Relaxed structures from a DFT study of MeNH2 adsorbed on bare Si(100), with buckled dimers (p(2×2))

They can include metastable forms and reference structures, such as a clean host or a free molecule. Learned potentials proposed many of the starting structures, and made any amorphous part.

A slab (CH21NSi56), relaxed in r2SCAN+rVV10 with the first 32 atoms held:
79
Lattice="10.8715 0 0 0 10.8715 0 0 0 26" pbc="T T F"
H 0.814 0.797 5.007
H 6.227 0.815 5
H 1.92 1.904 5.007
H 7.338 1.927 5
H 3.515 3.532 5.007
H 8.969 3.509 5
H 4.622 4.638 5.007
H 10.08 4.62 5
H 6.25 6.233 5.007
H 0.791 6.251 5
H 7.356 7.339 5.007
H 1.903 7.362 5
H 3.533 8.945 5
H 8.951 8.968 5.007
H 4.644 10.056 5
H 10.057 10.074 5.007
Si 0 0 5.929
Si 5.436 0 5.929
Si 2.718 2.718 5.929
Si 8.154 2.718 5.929
Si 0 5.436 5.929
Si 5.436 5.436 5.929
Si 2.718 8.154 5.929
Si 8.154 8.154 5.929
Si 4.077 1.359 7.287
Si 9.513 1.359 7.287
Si 1.359 4.077 7.287
Si 6.795 4.077 7.287
Si 4.077 6.795 7.287
Si 9.513 6.795 7.287
Si 1.359 9.513 7.287
Si 6.795 9.513 7.287
Si 8.143 0.011 8.644
Si 5.484 2.67 8.64
Si 10.828 2.764 8.643
Si 2.708 5.446 8.646
Si 8.167 5.427 8.643
Si 0.043 8.111 8.646
Si 5.39 8.198 8.642
Si 2.727 10.858 8.643
Si 1.342 1.381 9.901
Si 4.103 4.052 9.897
Si 6.773 6.812 9.901
Si 9.53 9.494 9.909
Si 6.817 1.336 10.1
Si 9.496 4.102 10.098
Si 1.377 6.776 10.1
Si 4.051 9.529 10.098
Si 10.866 0.011 11.23
Si 2.717 2.718 11.217
Si 5.436 5.438 11.219
Si 8.143 8.159 11.231
Si 5.424 0.002 11.5
Si 8.151 2.73 11.5
Si 0.005 5.436 11.511
Si 2.718 8.148 11.512
Si 1.406 3.936 12.732
Si 4.218 6.748 12.734
Si 9.661 1.385 12.762
Si 4.086 1.52 12.755
Si 6.634 4.068 12.755
Si 9.502 6.945 12.758
Si 6.768 9.364 12.763
Si 1.207 9.523 12.757
Si 2.029 0.713 13.476
Si 7.44 6.124 13.478
Si 8.817 10.208 13.478
Si 3.343 4.811 13.754
Si 0.467 2.295 14.193
Si 5.008 3.145 14.233
Si 5.859 7.687 14.196
Si 10.382 8.642 14.186
H 0.885 5.982 15.159
H 2.125 7.247 15.161
N 2.837 5.309 15.554
C 1.778 6.346 15.662
H 2.545 4.451 16.024
H 3.689 5.621 16.023
H 1.553 6.566 16.704

A slab (CH21NSi56), relaxed in r2SCAN+rVV10 with the first 32 atoms held:
79
Lattice="10.8715 0 0 0 10.8715 0 0 0 26" pbc="T T F"
H 0.814 0.797 5.007
H 6.227 0.815 5
H 1.92 1.904 5.007
H 7.338 1.927 5
H 3.515 3.532 5.007
H 8.969 3.509 5
H 4.622 4.638 5.007
H 10.08 4.62 5
H 6.25 6.233 5.007
H 0.791 6.251 5
H 7.356 7.339 5.007
H 1.903 7.362 5
H 3.533 8.945 5
H 8.951 8.968 5.007
H 4.644 10.056 5
H 10.057 10.074 5.007
Si 0 0 5.929
Si 5.436 0 5.929
Si 2.718 2.718 5.929
Si 8.154 2.718 5.929
Si 0 5.436 5.929
Si 5.436 5.436 5.929
Si 2.718 8.154 5.929
Si 8.154 8.154 5.929
Si 4.077 1.359 7.287
Si 9.513 1.359 7.287
Si 1.359 4.077 7.287
Si 6.795 4.077 7.287
Si 4.077 6.795 7.287
Si 9.513 6.795 7.287
Si 1.359 9.513 7.287
Si 6.795 9.513 7.287
Si 8.144 0.007 8.647
Si 5.48 2.671 8.644
Si 10.83 2.764 8.641
Si 2.7 5.448 8.643
Si 8.164 5.428 8.644
Si 0.043 8.11 8.647
Si 5.39 8.204 8.639
Si 2.732 10.86 8.644
Si 1.342 1.381 9.899
Si 4.091 4.057 9.897
Si 6.774 6.826 9.897
Si 9.527 9.485 9.914
Si 6.812 1.33 10.101
Si 9.497 4.099 10.095
Si 1.38 6.779 10.104
Si 4.059 9.536 10.102
Si 0.003 0.003 11.22
Si 2.725 2.711 11.233
Si 5.424 5.443 11.199
Si 8.157 8.143 11.244
Si 8.153 2.718 11.491
Si 10.87 5.44 11.51
Si 2.73 8.153 11.509
Si 5.443 10.857 11.524
Si 9.656 1.354 12.745
Si 6.651 4.126 12.682
Si 4.092 1.509 12.78
Si 1.363 3.929 12.755
Si 4.247 6.801 12.762
Si 9.484 6.929 12.758
Si 6.784 9.33 12.788
Si 1.226 9.529 12.754
Si 2.025 0.715 13.52
Si 3.428 4.746 13.47
Si 8.842 10.161 13.478
Si 7.56 6.009 13.767
Si 0.425 2.288 14.211
Si 5.028 3.198 14.175
Si 10.43 8.607 14.174
Si 5.884 7.679 14.266
H 8.809 4.547 15.284
N 8.056 5.214 15.469
H 7.251 4.65 15.756
H 9.331 6.703 16.236
C 8.46 6.139 16.563
H 7.637 6.828 16.743
H 8.691 5.575 17.465
